Relaxed point defects in CdMgSn2As4 (I-4)

Each is one defect in a periodic cell, named by the atoms that it adds and removes. Nearby atoms may have rearranged, and its site needn't be the most stable one. Unless it was free, the lattice is the bulk crystal's, which may come from another functional.

One interstitial Sn atom (As24Cd6Mg6Sn13, charge +3, atomic moments summing to 0.6 μB), relaxed in r2SCAN:
49
Lattice="3.0591 -9.1772 -5.9827 3.0591 9.1772 -5.9827 9.1772 -3.0591 5.9827" pbc="T T T"
Mg 6.113 -3.062 -9.025
Sn 8.928 -0.058 -9.006
Mg 6.077 3.029 -9.004
As 4.602 1.519 -7.51
As 4.699 -4.532 -7.41
As 7.54 -1.572 -7.45
Sn 6.024 5.986 -6.132
Sn 6.179 -6.1 -5.955
Cd 9.155 -3.059 -5.97
Sn 6.076 0.011 -5.986
Cd 3.109 -3.031 -5.925
Cd 9.079 3.193 -5.908
Cd 3.126 9.016 -5.934
Sn 12.202 -0.023 -5.784
As 4.545 -7.593 -4.547
As 13.708 -4.606 -4.455
As 7.646 1.491 -4.505
As 4.594 4.595 -4.477
As 7.657 -4.602 -4.428
As 10.655 -1.555 -4.397
As 4.622 -1.482 -4.426
Sn 9.17 -9.173 -3.152
Sn 12.221 -3.058 -2.957
Sn 6.137 -3.036 -3.002
Mg 3.091 0.004 -2.978
Mg 9.145 0.022 -2.993
Sn 6.138 3.046 -3.048
Mg 9.156 5.999 -3.01
Mg 9.197 -5.973 -2.899
As 4.575 -4.601 -1.61
As 1.544 -1.56 -1.586
As 10.693 1.528 -1.552
As 10.725 -10.641 -1.481
As 7.585 -7.737 -1.492
As 7.712 -1.567 -1.513
As 4.57 1.588 -1.537
As 7.606 4.587 -1.528
As 10.739 -4.555 -1.428
Cd 6.137 0.016 -0.19
Sn 9.249 3.152 -0.14
Sn 9.222 -3.027 0.026
Cd 12.252 0.012 -0.036
As 10.713 -7.632 1.524
As 7.695 -4.55 1.488
As 4.437 -1.614 1.476
As 10.769 -1.543 1.515
As 7.812 1.655 1.576
Sn 9.157 -6.132 2.958
Sn 9.418 0.054 3.026

One interstitial Sn atom (As24Cd6Mg6Sn13, charge +1, atomic moments summing to 0.6 μB), relaxed in r2SCAN:
49
Lattice="3.0591 -9.1772 -5.9827 3.0591 9.1772 -5.9827 9.1772 -3.0591 5.9827" pbc="T T T"
Mg 6.172 -2.998 -8.993
Sn 9.127 0.065 -8.932
Mg 6.063 3.052 -8.919
As 7.629 -1.486 -7.466
As 4.559 1.487 -7.46
As 4.757 -4.316 -7.242
Sn 6.106 0.012 -5.961
Sn 6.074 6.144 -5.991
Sn 6.12 -6.021 -5.87
Cd 9.154 -3.004 -5.922
Sn 12.201 0 -5.933
Cd 9.146 3.089 -5.925
Cd 3.053 -2.983 -5.746
As 13.807 -4.62 -4.548
As 4.571 4.622 -4.495
As 4.567 -7.574 -4.442
As 7.666 -4.563 -4.368
As 10.719 -1.518 -4.395
As 7.614 1.516 -4.431
As 4.612 -1.399 -4.343
Mg 9.124 -6.272 -3.068
Sn 12.31 -3.11 -3.053
Mg 2.893 0.044 -3.049
Mg 9.163 0.02 -2.971
Sn 6.101 3.111 -3.029
Sn 12.214 3.052 -2.973
Sn 6.059 -3.075 -2.94
Mg 9.087 6.047 -2.892
As 10.922 -4.918 -1.781
As 4.338 1.73 -1.674
As 10.698 -10.598 -1.506
As 7.635 -7.647 -1.451
As 4.522 -4.582 -1.472
As 7.749 -1.649 -1.511
As 1.525 -1.531 -1.531
As 10.676 1.539 -1.511
As 7.592 4.553 -1.439
Sn 9.471 -3.395 -0.271
Cd 5.772 0.173 -0.253
Cd 12.17 -0.035 0.029
Sn 9.177 3.035 -0.013
Sn 7.659 -1.454 1.333
As 7.719 -4.545 1.482
As 4.518 -1.499 1.53
As 10.508 -1.537 1.473
As 7.689 1.439 1.472
As 10.665 -7.679 1.565
Sn 9.413 0.246 3.26
Cd 9.193 -3.009 5.944

As in place of one Cd atom (As25Cd5Mg6Sn12, charge +3), relaxed in r2SCAN:
48
Lattice="3.0591 -9.1772 -5.9827 3.0591 9.1772 -5.9827 9.1772 -3.0591 5.9827" pbc="T T T"
As 6.124 0.003 -11.954
Mg 6.191 -3.049 -8.975
Mg 6.033 3.08 -8.975
Sn 9.151 -0.097 -8.936
As 4.59 -4.562 -7.533
As 4.626 1.528 -7.472
As 7.593 -1.54 -7.423
Sn 6.124 -6.103 -6.106
Cd 9.154 3.049 -6.012
Cd 3.091 3.086 -5.985
Cd 9.121 -3.137 -5.94
Sn 6.083 -0.001 -5.94
Sn 12.184 0.009 -5.891
Sn 6.155 6.111 -5.895
As 4.529 -7.682 -4.544
As 13.824 -4.537 -4.539
As 10.668 -1.542 -4.462
As 7.638 1.507 -4.484
As 7.532 -4.682 -4.426
As 4.546 -1.514 -4.441
As 4.613 4.605 -4.445
Mg 9.178 -6.121 -3.014
Sn 6.086 -3.036 -2.992
Sn 12.247 -2.972 -2.982
Mg 9.145 0.001 -3.002
Mg 3.062 0.08 -3.002
Sn 6.141 3.042 -3.008
Sn 12.134 3.085 -3.027
Mg 9.185 6.028 -2.99
As 7.675 -7.698 -1.553
As 10.725 -4.587 -1.584
As 4.522 -4.543 -1.541
As 7.655 -1.542 -1.528
As 4.608 1.525 -1.516
As 10.701 1.516 -1.536
As 7.639 4.569 -1.496
As 10.771 -10.763 -1.426
As 1.479 -1.46 -1.439
Sn 9.209 -3.052 -0.08
Sn 9.186 3.031 -0.082
Cd 12.224 -6.096 -0.014
Cd 6.176 0.025 0.018
As 7.661 -4.538 1.432
As 10.68 -7.608 1.525
As 10.723 -1.561 1.45
As 4.632 -1.523 1.556
As 7.722 1.566 1.56
Sn 9.281 -0.025 2.951

Mg in place of one As atom (As23Cd6Mg7Sn12, charge +1), relaxed in r2SCAN:
48
Lattice="3.0591 -9.1772 -5.9827 3.0591 9.1772 -5.9827 9.1772 -3.0591 5.9827" pbc="T T T"
Mg 6.184 -3.041 -9.012
Sn 8.904 -0.009 -8.96
Mg 5.775 3.287 -8.674
As 4.609 -4.536 -7.64
As 7.665 -1.673 -7.37
As 4.619 1.402 -7.439
Sn 5.685 -6.341 -6.068
Cd 3.118 -3.037 -6.085
Cd 3.061 2.996 -5.96
Cd 9.282 -3.194 -5.914
Sn 6.178 -0.083 -5.945
Sn 12.287 -0.02 -5.919
Cd 9.328 2.942 -5.932
Sn 6.13 6.11 -5.922
As 7.457 -4.731 -4.558
As 13.787 -4.592 -4.471
As 4.561 -1.497 -4.471
As 7.654 1.497 -4.463
As 4.622 4.569 -4.486
As 10.725 -1.515 -4.432
Mg 5.979 -6.37 -3.113
Sn 6.146 -3.001 -3.06
Mg 9.197 -6.111 -3.046
Sn 12.235 -3.079 -2.997
Mg 9.181 0.012 -2.967
Mg 3.103 0.079 -3.013
Sn 6.127 3.04 -2.979
As 10.693 -10.615 -1.571
As 7.733 -7.816 -1.573
As 4.673 -4.601 -1.523
As 10.658 -4.575 -1.539
As 1.653 -1.559 -1.549
As 7.639 -1.521 -1.505
As 10.761 1.529 -1.53
As 4.517 1.622 -1.502
As 7.73 4.556 -1.544
Cd 12.066 5.964 -0.269
Sn 9.169 -3.046 -0.025
Cd 6.012 0.007 -0.043
Sn 9.234 3.044 -0.039
As 7.627 1.575 1.404
As 10.744 -7.602 1.474
As 7.661 -4.532 1.524
As 10.647 -1.543 1.525
As 4.495 -1.479 1.558
Sn 9.152 0.1 2.908
Sn 9.195 -6.087 2.971
Mg 6.087 -3.002 2.97

Mg in place of one As atom (As23Cd6Mg7Sn12, charge +3), relaxed in r2SCAN:
48
Lattice="3.0591 -9.1772 -5.9827 3.0591 9.1772 -5.9827 9.1772 -3.0591 5.9827" pbc="T T T"
Mg 6.259 -3.192 -8.988
As 4.871 1.458 -7.717
Mg 4.838 4.145 -7.696
As 4.634 -4.65 -7.518
As 7.711 -1.554 -7.532
Cd 9.321 -3.163 -6.065
Cd 3.102 -3.08 -6.049
Sn 6.211 -0.062 -5.996
Cd 9.162 2.991 -6.049
Sn 5.977 -6.234 -5.878
As 7.596 -4.626 -4.593
As 4.681 4.5 -4.606
As 10.773 -1.564 -4.527
As 4.6 -1.504 -4.541
As 7.682 1.459 -4.469
As 13.838 -4.714 -4.43
Mg 3.7 -6.604 -3.458
Mg 9.233 -6.082 -3.112
Sn 6.126 -3.064 -3.108
Sn 12.296 -3.097 -3.066
Sn 6.109 -9.097 -2.993
Mg 9.251 -0.055 -3.037
Mg 3.145 -0.007 -3.01
Sn 6.146 2.983 -2.997
As 10.744 -10.67 -1.555
As 7.759 -7.631 -1.56
As 4.544 -4.643 -1.634
As 10.742 -4.588 -1.578
As 1.652 -1.608 -1.568
As 7.661 -1.566 -1.601
As 10.876 1.474 -1.603
As 7.779 4.47 -1.575
As 4.519 1.548 -1.47
Cd 12.047 5.84 -0.253
Sn 9.18 -3.078 -0.126
Cd 6.181 0.017 -0.102
Sn 9.305 2.958 -0.05
Sn 9.228 -9.21 -0.011
Cd 12.217 -0.291 0.015
Sn 3.199 -3.01 0.066
As 7.635 -4.548 1.393
As 7.718 1.528 1.441
As 10.851 -7.772 1.529
As 10.664 -1.681 1.519
As 4.639 -1.433 1.534
Sn 9.187 -6.053 2.831
Sn 9.229 0.006 2.925
Mg 6.156 -3.058 2.988

Mg in place of one As atom (As23Cd6Mg7Sn12, charge -1), loosely relaxed in r2SCAN:
48
Lattice="3.0591 -9.1772 -5.9827 3.0591 9.1772 -5.9827 9.1772 -3.0591 5.9827" pbc="T T T"
Sn 8.313 0.105 -9.448
Mg 6.08 -3.049 -9.072
Mg 5.975 3.141 -8.828
As 4.593 -4.547 -7.607
As 7.58 -1.609 -7.525
As 4.596 1.422 -7.509
Sn 5.784 -6.273 -6.009
Cd 3.112 -3.028 -6.03
Cd 9.273 -3.028 -6.026
Sn 6.143 -0.088 -6.008
Cd 3.38 -9.108 -5.712
As 7.61 -4.645 -4.556
As 13.712 -4.592 -4.558
As 10.769 -1.454 -4.494
As 7.644 1.492 -4.528
As 4.608 4.584 -4.523
As 4.579 -1.488 -4.441
Mg 6.157 -6.324 -3.07
Sn 12.199 -3.096 -3.053
Mg 9.209 -6.198 -2.954
Sn 6.179 -3.015 -3.049
Mg 3.07 0.028 -2.956
Mg 9.155 -0.012 -3.017
Sn 6.106 3.029 -3.03
As 7.626 -8.015 -1.715
As 7.685 4.548 -1.572
As 4.707 -4.644 -1.522
As 10.657 -4.57 -1.515
As 1.597 -1.556 -1.475
As 7.629 -1.505 -1.468
As 10.685 1.528 -1.54
As 4.53 1.611 -1.501
As 10.873 -10.777 -1.377
Sn 9.311 -9.122 -0.021
Cd 6.374 -6.318 -0.014
Sn 3.119 -3.058 0.035
Sn 9.165 -3.05 0.009
Cd 5.932 -0.058 0.042
Cd 12.228 -0.035 -0.027
Sn 9.145 3.019 -0.023
As 7.631 -4.544 1.538
As 10.688 -1.55 1.523
As 7.611 1.49 1.466
As 10.756 -7.575 1.559
As 4.343 -1.414 1.685
Sn 9.186 -6.077 3.031
Sn 9.148 0.005 2.992
Mg 6.116 -2.941 3.06

Mg in place of one As atom (As23Cd6Mg7Sn12, charge -3), loosely relaxed in r2SCAN:
48
Lattice="3.0591 -9.1772 -5.9827 3.0591 9.1772 -5.9827 9.1772 -3.0591 5.9827" pbc="T T T"
Mg 6.052 -2.94 -9.157
Sn 8.912 -0.233 -9.247
Mg 5.872 2.935 -9.06
As 4.552 -4.535 -7.738
As 7.574 -1.69 -7.433
As 4.516 1.434 -7.405
Sn 5.833 -6.261 -6.218
Sn 6.112 -0.072 -5.974
Cd 9.252 -3.113 -5.924
Cd 3.046 3.125 -5.947
Cd 3.745 -8.129 -5
As 13.873 -4.328 -4.715
As 7.498 -4.732 -4.586
As 7.671 1.477 -4.514
As 4.648 4.686 -4.515
As 4.505 -1.526 -4.449
As 10.772 -1.502 -4.444
Mg 5.838 -6.498 -3.286
Sn 6.061 -3.116 -3.057
Sn 6.151 3.08 -3.068
Mg 9.1 -6.229 -3.019
Sn 12.244 -3.149 -3.025
Mg 9.194 -0.014 -2.994
Mg 2.919 -0.022 -2.908
As 7.551 -7.93 -1.684
As 4.53 -4.745 -1.626
As 10.623 -4.652 -1.558
As 7.605 -1.576 -1.564
As 4.571 1.589 -1.633
As 10.703 1.588 -1.542
As 7.716 4.54 -1.514
As 11.066 -10.939 -1.265
As 1.277 -1.149 -1.132
Sn 9.322 -9.242 -0.073
Cd 6.225 -6.232 -0.085
Sn 9.15 -3.083 -0.053
Sn 3.052 -2.947 -0.138
Cd 12.225 -6.211 -0.038
Cd 5.974 -0.043 -0.018
Sn 9.236 3.067 0.057
As 7.648 -4.6 1.467
As 10.661 -1.552 1.455
As 7.607 1.502 1.459
As 10.619 -7.583 1.578
As 4.658 -1.721 1.567
Sn 9.064 -0.089 2.969
Sn 9.248 -5.931 3.116
Mg 6.299 -3.072 3.11

Mg in place of one As atom (As23Cd6Mg7Sn12, charge +2, atomic moments summing to 0.6 μB), relaxed in r2SCAN:
48
Lattice="3.0591 -9.1772 -5.9827 3.0591 9.1772 -5.9827 9.1772 -3.0591 5.9827" pbc="T T T"
Mg 6.276 -3.134 -9.033
Sn 9.011 0.163 -8.955
As 4.888 1.435 -7.704
Mg 4.896 4.116 -7.707
As 4.656 -4.579 -7.592
As 7.741 -1.615 -7.483
Cd 3.115 -3.093 -6.051
Cd 9.291 -3.224 -6.01
Sn 6.221 -0.113 -5.991
Cd 3.058 2.777 -5.978
Cd 9.205 2.962 -6.044
Sn 5.864 -6.222 -5.9
As 7.572 -4.689 -4.574
As 4.694 4.515 -4.621
As 13.847 -4.68 -4.475
As 10.769 -1.582 -4.514
As 4.597 -1.521 -4.514
As 7.68 1.448 -4.474
Mg 3.803 -6.684 -3.447
Mg 9.207 -6.107 -3.086
Sn 6.148 -3.087 -3.102
Sn 12.302 -3.1 -3.062
Mg 9.24 -0.064 -3.029
Mg 3.159 0.013 -3.006
Sn 6.141 2.982 -3.002
As 10.752 -10.643 -1.583
As 7.768 -7.691 -1.553
As 4.571 -4.648 -1.611
As 10.739 -4.594 -1.575
As 1.667 -1.615 -1.583
As 7.642 -1.56 -1.572
As 10.882 1.474 -1.614
As 7.78 4.488 -1.592
As 4.5 1.589 -1.463
Cd 12.063 5.872 -0.301
Sn 9.188 -3.073 -0.118
Cd 6.115 0.015 -0.076
Sn 9.306 2.976 -0.075
Sn 9.23 -9.222 0.004
Sn 3.224 -2.995 0.067
As 7.646 -4.544 1.408
As 7.708 1.549 1.41
As 10.877 -7.803 1.541
As 10.67 -1.659 1.519
As 4.565 -1.378 1.591
Sn 9.214 -6.069 2.819
Sn 9.232 0.057 2.906
Mg 6.135 -3.018 2.964

Mg in place of one As atom (As23Cd6Mg7Sn12, charge -2, atomic moments summing to 0.4 μB), loosely relaxed in r2SCAN:
48
Lattice="3.0591 -9.1772 -5.9827 3.0591 9.1772 -5.9827 9.1772 -3.0591 5.9827" pbc="T T T"
Sn 8.492 0.089 -9.393
Mg 6.082 -3.048 -9.015
As 4.57 -4.581 -7.59
As 7.604 -1.602 -7.498
As 4.65 1.492 -7.519
Sn 5.695 -6.366 -5.98
Cd 3.079 -3.096 -5.981
Cd 9.271 -3.036 -5.99
Sn 6.139 -0.063 -6
Cd 3.076 3.048 -5.988
Cd 3.343 -8.84 -5.576
As 7.596 -4.649 -4.58
As 13.768 -4.545 -4.542
As 10.787 -1.478 -4.456
As 7.672 1.501 -4.526
As 4.609 4.617 -4.488
As 4.575 -1.499 -4.445
Mg 3.115 -6.423 -3.283
Mg 6.169 -6.301 -3.111
Mg 9.205 -6.155 -2.961
Sn 6.146 -3.06 -3.038
Sn 12.245 -3.095 -2.987
Mg 9.176 -0.008 -3.006
Sn 6.112 3.024 -3.027
Mg 3.033 -0.012 -2.934
As 7.629 -7.946 -1.672
As 4.563 -4.714 -1.642
As 7.696 4.558 -1.562
As 10.674 -4.58 -1.484
As 7.627 -1.524 -1.495
As 10.689 1.542 -1.524
As 4.502 1.618 -1.528
As 10.814 -10.759 -1.392
As 1.481 -1.44 -1.342
Cd 6.292 -6.22 -0.06
Sn 9.285 -9.107 0.008
Sn 3.091 -3.065 -0.026
Sn 9.155 -3.048 0.006
Cd 5.936 -0.034 -0.014
Sn 9.174 3.051 0.003
As 7.639 -4.557 1.53
As 10.681 -1.547 1.52
As 7.598 1.513 1.455
As 10.759 -7.639 1.628
As 4.401 -1.492 1.602
Mg 6.113 -2.954 3.019
Sn 9.114 0 2.982
Sn 9.211 -6.05 3.071

Cd in place of one As atom (As23Cd7Mg6Sn12, charge +1), loosely relaxed in r2SCAN:
48
Lattice="3.0591 -9.1772 -5.9827 3.0591 9.1772 -5.9827 9.1772 -3.0591 5.9827" pbc="T T T"
Mg 6.254 -2.962 -9.044
Sn 9.093 -0.147 -8.706
Mg 5.925 3.269 -8.679
As 4.589 -4.377 -7.677
As 4.666 1.418 -7.446
As 7.656 -1.714 -7.248
Sn 5.993 -5.939 -6.18
Cd 3.085 -2.978 -6.006
Cd 3.124 3.048 -5.97
Sn 6.169 -0.061 -5.886
Sn 12.255 0.003 -5.9
Cd 9.279 -3.239 -5.802
Cd 4.732 -7.749 -4.552
As 13.78 -4.575 -4.463
As 4.668 4.613 -4.476
As 7.541 -4.7 -4.431
As 4.576 -1.484 -4.396
As 10.748 -1.519 -4.402
As 7.687 1.51 -4.441
Mg 9.137 -6.159 -2.982
Sn 12.241 -3.075 -2.961
Sn 6.141 -3.033 -2.99
Mg 3.088 0.107 -2.977
Sn 6.186 3.084 -2.989
Mg 9.197 0.008 -2.947
As 10.698 -10.544 -1.568
As 7.694 -7.728 -1.465
As 10.638 -4.563 -1.52
As 4.657 -4.547 -1.452
As 1.65 -1.515 -1.499
As 7.632 -1.492 -1.478
As 10.778 1.546 -1.522
As 4.569 1.663 -1.519
As 7.747 4.6 -1.513
Cd 11.972 5.957 -0.308
Cd 6.201 -6.145 0.043
Sn 9.172 -3.01 -0.004
Cd 6.056 0.068 0.006
Sn 9.239 3.054 -0.033
Sn 3.132 -3.031 0.06
As 10.768 -7.633 1.504
As 7.702 -4.532 1.541
As 10.7 -1.509 1.509
As 7.657 1.613 1.464
As 4.558 -1.464 1.592
Sn 9.21 0.114 2.916
Sn 9.238 -6.077 2.998
Mg 6.15 -3.004 2.987

Cd in place of one As atom (As23Cd7Mg6Sn12, charge -1), relaxed in r2SCAN:
48
Lattice="3.0591 -9.1772 -5.9827 3.0591 9.1772 -5.9827 9.1772 -3.0591 5.9827" pbc="T T T"
Mg 6.216 -2.979 -9.057
Mg 5.943 3.027 -8.876
Sn 9.1 0.06 -8.826
As 4.662 -4.466 -7.623
As 7.694 -1.631 -7.385
As 4.603 1.397 -7.414
Cd 14.94 -3.037 -6.09
Sn 6.088 -6.027 -6.037
Cd 3.129 -3.031 -6.008
Cd 3.068 3.047 -5.969
Cd 9.3 -3.101 -5.89
Sn 6.179 -0.086 -5.927
Cd 4.494 -7.777 -4.662
As 13.693 -4.663 -4.498
As 7.682 -4.607 -4.471
As 7.704 1.495 -4.49
As 4.643 4.601 -4.506
As 4.602 -1.505 -4.395
As 10.809 -1.497 -4.422
Mg 9.143 -6.158 -2.982
Sn 6.158 -3.094 -3.009
Sn 12.238 -3.124 -2.969
Mg 9.204 -0.017 -2.983
Sn 6.173 3.053 -3.041
Mg 3.073 0.048 -2.933
As 10.589 -10.607 -1.691
As 4.583 -4.629 -1.558
As 7.71 4.578 -1.551
As 10.654 -4.597 -1.495
As 7.645 -1.534 -1.502
As 10.726 1.544 -1.531
As 4.598 1.647 -1.543
As 7.745 -7.719 -1.44
As 1.505 -1.462 -1.441
Sn 9.273 -9.162 0.048
Cd 6.187 -6.129 -0.029
Sn 3.067 -3.056 -0.038
Sn 9.176 -3.036 0.002
Cd 6.029 -0.009 -0.019
Sn 9.141 3.008 -0.029
As 10.775 -7.616 1.547
As 7.666 -4.546 1.512
As 4.472 -1.506 1.513
As 10.697 -1.537 1.53
As 7.609 1.526 1.48
Mg 6.054 -3.03 2.886
Sn 9.212 -6.064 3.003
Sn 9.203 0.079 2.961

Cd in place of one As atom (As23Cd7Mg6Sn12, charge -3), loosely relaxed in r2SCAN:
48
Lattice="3.0591 -9.1772 -5.9827 3.0591 9.1772 -5.9827 9.1772 -3.0591 5.9827" pbc="T T T"
Mg 6.21 -2.983 -9.118
Mg 5.576 2.779 -9.045
Sn 9.21 -0.069 -8.941
As 4.679 -4.471 -7.65
As 7.666 -1.604 -7.43
As 4.431 1.361 -7.25
Sn 6.165 -6.053 -6.126
Cd 3.146 -3.069 -5.976
Cd 9.386 -2.968 -5.96
Sn 6.163 -0.09 -5.909
Cd 3.039 3.184 -5.835
Cd 3.086 -8.635 -5.444
As 7.826 -4.593 -4.634
As 4.759 4.737 -4.584
As 13.744 -4.52 -4.504
As 7.708 1.498 -4.483
As 10.841 -1.452 -4.359
As 4.614 -1.553 -4.348
Cd 4.895 -7.118 -4.005
Sn 6.162 -3.296 -3.103
Sn 6.167 3.11 -3.092
Mg 9.09 -6.197 -3.013
Sn 12.186 -3.177 -2.899
Mg 2.975 -0.022 -2.886
Mg 9.165 -0.03 -2.935
As 4.628 -5.131 -2.004
As 7.577 -1.632 -1.552
As 4.635 1.601 -1.626
As 7.743 4.596 -1.566
As 7.737 -7.781 -1.458
As 10.596 -4.675 -1.464
As 10.697 1.583 -1.503
As 10.778 -10.638 -1.42
As 1.357 -1.275 -1.225
Sn 3.279 -3.012 -0.327
Cd 6.169 -6.166 -0.117
Sn 9.136 -3.053 0
Cd 6.023 -0.049 0.019
Sn 9.172 3.08 0.014
Sn 9.297 -9.076 0.096
As 7.581 -4.541 1.483
As 10.665 -1.539 1.531
As 7.634 1.531 1.48
As 4.57 -1.621 1.562
As 10.698 -7.484 1.659
Mg 6.201 -2.947 3.018
Sn 9.17 0.051 3.004
Sn 9.157 -5.894 3.114

Cd in place of one As atom (As23Cd7Mg6Sn12, charge -2, atomic moments summing to 0.4 μB), relaxed in r2SCAN:
48
Lattice="3.0591 -9.1772 -5.9827 3.0591 9.1772 -5.9827 9.1772 -3.0591 5.9827" pbc="T T T"
Mg 6.211 -2.983 -9.05
Sn 9.093 0.03 -8.932
Mg 5.966 3.044 -8.918
As 4.658 -4.472 -7.619
As 7.695 -1.615 -7.405
As 4.596 1.43 -7.408
Cd 15.031 -3.031 -6.05
Sn 6.051 -6.051 -6.013
Cd 3.122 -3.05 -5.99
Cd 3.065 3.063 -5.956
Cd 9.288 -3.09 -5.901
Sn 6.176 -0.075 -5.943
Cd 4.438 -7.674 -4.568
As 7.678 -4.605 -4.486
As 13.703 -4.65 -4.498
As 7.716 1.492 -4.499
As 4.652 4.615 -4.501
As 4.603 -1.498 -4.397
As 10.811 -1.496 -4.429
Mg 9.13 -6.153 -2.977
Sn 6.148 -3.108 -3.009
Sn 12.249 -3.11 -2.965
Mg 9.207 -0.021 -2.981
Sn 6.183 3.05 -3.039
Mg 3.07 0.05 -2.916
As 10.623 -10.641 -1.66
As 4.568 -4.634 -1.563
As 7.711 -7.747 -1.49
As 10.661 -4.596 -1.496
As 7.642 -1.537 -1.509
As 10.714 1.551 -1.523
As 4.595 1.659 -1.537
As 7.72 4.581 -1.543
As 1.502 -1.458 -1.436
Cd 6.186 -6.141 -0.066
Sn 9.263 -9.158 0.018
Sn 3.094 -3.037 -0.036
Sn 9.174 -3.038 0
Cd 6.007 -0.021 -0.012
Sn 9.136 3.008 -0.007
As 10.733 -7.616 1.54
As 7.664 -4.565 1.486
As 4.531 -1.563 1.546
As 10.689 -1.535 1.535
As 7.592 1.519 1.49
Mg 6.106 -3.059 2.902
Sn 9.214 -6.064 2.994
Sn 9.188 0.071 2.972

Cd in place of one Sn atom (As24Cd7Mg6Sn11, charge -2), relaxed in r2SCAN:
48
Lattice="3.0591 -9.1772 -5.9827 3.0591 9.1772 -5.9827 9.1772 -3.0591 5.9827" pbc="T T T"
Cd 6.103 0 -11.909
Mg 6.179 -3.057 -8.984
Sn 9.169 -0.074 -8.978
Mg 6.053 3.048 -8.975
As 4.612 -4.589 -7.497
As 7.614 -1.51 -7.536
As 4.604 1.509 -7.52
Sn 6.125 -6.125 -5.988
Cd 9.113 -3.035 -6.043
Cd 6.112 -0.007 -5.995
Sn 12.196 0.002 -5.986
Cd 3.113 3.029 -6.023
Sn 6.136 6.083 -5.982
Cd 3.083 -3.014 -5.941
Cd 9.163 3.001 -5.902
As 7.621 -4.6 -4.462
As 10.66 -1.506 -4.493
As 4.626 4.577 -4.463
As 4.618 -7.62 -4.444
As 13.728 -4.603 -4.417
As 4.605 -1.505 -4.442
As 7.629 1.477 -4.441
Mg 9.168 -6.11 -2.995
Sn 6.042 -3.071 -3.005
Sn 12.225 -2.977 -2.985
Mg 3.062 -0.062 -2.991
Mg 9.176 0.051 -2.991
Sn 6.197 3.04 -3.011
Sn 12.238 3.053 -2.981
As 7.679 -1.577 -1.554
As 10.685 -10.687 -1.504
As 7.649 -7.669 -1.54
As 4.573 -4.638 -1.494
As 10.695 -4.564 -1.531
As 1.533 -1.551 -1.471
As 4.57 1.558 -1.546
As 10.698 1.552 -1.474
As 7.672 4.593 -1.488
Cd 6.143 0.002 -0.057
Sn 9.188 -3.058 -0.008
Sn 9.187 3.084 0.008
As 10.674 -7.655 1.484
As 7.677 -4.563 1.521
As 4.616 -1.551 1.474
As 10.711 -1.55 1.52
As 7.663 1.552 1.511
Mg 6.12 -3.061 2.988
Sn 9.189 0 2.991

Cd in place of one Sn atom (As24Cd7Mg6Sn11, charge -1, atomic moments summing to 0.6 μB), relaxed in r2SCAN:
48
Lattice="3.0591 -9.1772 -5.9827 3.0591 9.1772 -5.9827 9.1772 -3.0591 5.9827" pbc="T T T"
Cd 6.106 0.002 -11.923
Mg 6.145 -3.076 -9.002
Sn 9.181 -0.053 -8.996
Mg 6.087 3.062 -8.997
As 7.593 -1.499 -7.576
As 4.624 1.506 -7.555
As 4.608 -4.592 -7.496
Sn 6.13 -6.122 -5.994
Cd 9.101 -3.017 -6.026
Sn 12.201 0.001 -5.987
Cd 3.112 3.012 -5.996
Sn 6.139 6.089 -5.981
Cd 3.078 -3.028 -5.941
Cd 6.116 -0.009 -5.947
Cd 9.177 3.011 -5.911
As 4.623 -7.622 -4.464
As 7.619 -4.591 -4.47
As 4.603 -1.522 -4.45
As 10.66 -1.495 -4.49
As 4.638 4.571 -4.466
As 13.73 -4.598 -4.435
As 7.634 1.505 -4.449
Mg 9.166 -6.108 -2.997
Sn 6.051 -3.07 -2.992
Sn 12.211 -3.005 -2.991
Mg 3.069 -0.065 -2.99
Mg 9.165 0.048 -2.984
Sn 6.189 3.043 -2.986
Sn 12.24 3.054 -2.97
As 10.687 -10.687 -1.504
As 7.65 -7.666 -1.54
As 4.578 -4.632 -1.493
As 10.687 -4.568 -1.523
As 1.538 -1.552 -1.472
As 7.68 -1.577 -1.548
As 10.697 1.543 -1.474
As 4.571 1.551 -1.544
As 7.669 4.607 -1.484
Cd 6.141 -0.001 -0.055
Sn 9.184 -3.059 0.004
Sn 9.174 3.076 0.025
As 10.665 -7.654 1.489
As 7.676 -4.567 1.526
As 4.619 -1.555 1.476
As 10.709 -1.556 1.527
As 7.655 1.543 1.516
Mg 6.126 -3.055 2.991
Sn 9.186 0.001 2.997

Sn in place of one Cd atom (As24Cd5Mg6Sn13, charge +2), relaxed in r2SCAN:
48
Lattice="3.0591 -9.1772 -5.9827 3.0591 9.1772 -5.9827 9.1772 -3.0591 5.9827" pbc="T T T"
Sn 6.118 0.003 -11.959
Mg 6.162 -3.067 -8.959
Mg 6.056 3.089 -8.961
Sn 9.175 -0.067 -8.942
As 4.596 -4.585 -7.505
As 7.611 -1.531 -7.456
As 4.62 1.518 -7.484
Sn 6.136 -6.1 -6.048
Cd 9.147 -3.105 -5.954
Sn 6.106 0 -5.961
Cd 3.08 3.067 -5.981
Cd 9.159 3.053 -6.002
Sn 12.198 0.019 -5.935
Sn 6.142 6.1 -5.931
As 4.592 -7.62 -4.463
As 13.756 -4.604 -4.47
As 4.582 -1.509 -4.456
As 10.692 -1.521 -4.469
As 7.635 1.513 -4.476
As 4.603 4.606 -4.453
As 7.589 -4.641 -4.439
Mg 9.181 -6.122 -3.007
Sn 6.102 -3.047 -2.993
Sn 12.224 -3 -2.974
Mg 3.075 0.047 -3.012
Mg 9.153 0 -3.003
Sn 6.126 3.046 -3.002
Sn 12.165 3.058 -3.028
Mg 9.161 6.06 -3.011
As 10.692 -10.694 -1.515
As 7.668 -7.674 -1.539
As 4.545 -4.557 -1.53
As 10.701 -4.58 -1.55
As 1.54 -1.534 -1.515
As 7.662 -1.544 -1.525
As 4.587 1.532 -1.514
As 10.694 1.52 -1.526
As 7.647 4.572 -1.509
Sn 9.168 3.032 -0.061
Cd 12.233 -6.093 -0.006
Sn 9.188 -3.057 -0.044
Cd 6.155 0.013 0.003
As 10.686 -7.632 1.512
As 7.655 -4.552 1.467
As 10.71 -1.562 1.479
As 4.602 -1.532 1.524
As 7.693 1.559 1.534
Sn 9.247 0 2.95
